Relaxed structures: I41/amd Sn(110) on I-4 Ni3P(110)

8 cells of Sn(110) on 4 of Ni3P(110), with [1-10] along [001]; the film is strained by +4.6% and −1.8% in the plane and −1.1% along its normal. The learned potential PET-MAD placed the film on the substrate, for up to three pairs of terminations. DFT then relaxed up to 6 Å on each side of the interface, with the rest of the substrate held and the rest of the film rigid, and the same atoms of each slab alone.

The strained slab of I41/amd Sn(110) alone (Sn48), relaxed in r2SCAN+rVV10:
48
Lattice="-8.6339 0 0 0 -12.5079 0 0 0 24" pbc="T T F"
Sn -1.865 -11.038 6.805
Sn -6.183 -9.477 6.799
Sn -1.864 -7.911 6.804
Sn -6.181 -6.351 6.797
Sn -1.864 -4.784 6.804
Sn -6.183 -3.223 6.799
Sn -1.864 -1.657 6.804
Sn -6.182 -0.097 6.797
Sn -4.245 -11.012 8.621
Sn -8.556 -9.443 8.625
Sn -4.244 -7.885 8.62
Sn -8.555 -6.316 8.623
Sn -4.244 -4.758 8.62
Sn -8.556 -3.189 8.624
Sn -4.244 -1.631 8.62
Sn -8.556 -0.062 8.624
Sn -6.041 -11.142 11.064
Sn -1.722 -9.569 11.066
Sn -6.04 -8.015 11.064
Sn -1.721 -6.442 11.065
Sn -6.041 -4.888 11.063
Sn -1.722 -3.315 11.066
Sn -6.04 -1.761 11.064
Sn -1.721 -0.189 11.066
Sn -4.096 -12.464 13.009
Sn -8.414 -10.9 13.009
Sn -4.096 -9.337 13.009
Sn -8.414 -7.773 13.009
Sn -4.096 -6.21 13.009
Sn -8.414 -4.646 13.009
Sn -4.096 -3.083 13.009
Sn -8.414 -1.519 13.009
Sn -1.935 -11.704 15.119
Sn -6.252 -10.141 15.119
Sn -1.935 -8.577 15.119
Sn -6.252 -7.014 15.119
Sn -1.935 -5.45 15.119
Sn -6.252 -3.887 15.119
Sn -1.935 -2.323 15.119
Sn -6.252 -0.76 15.119
Sn -8.399 -12.446 17.036
Sn -4.082 -10.883 17.036
Sn -8.399 -9.32 17.036
Sn -4.082 -7.756 17.036
Sn -8.399 -6.192 17.036
Sn -4.082 -4.629 17.036
Sn -8.399 -3.066 17.036
Sn -4.082 -1.502 17.036
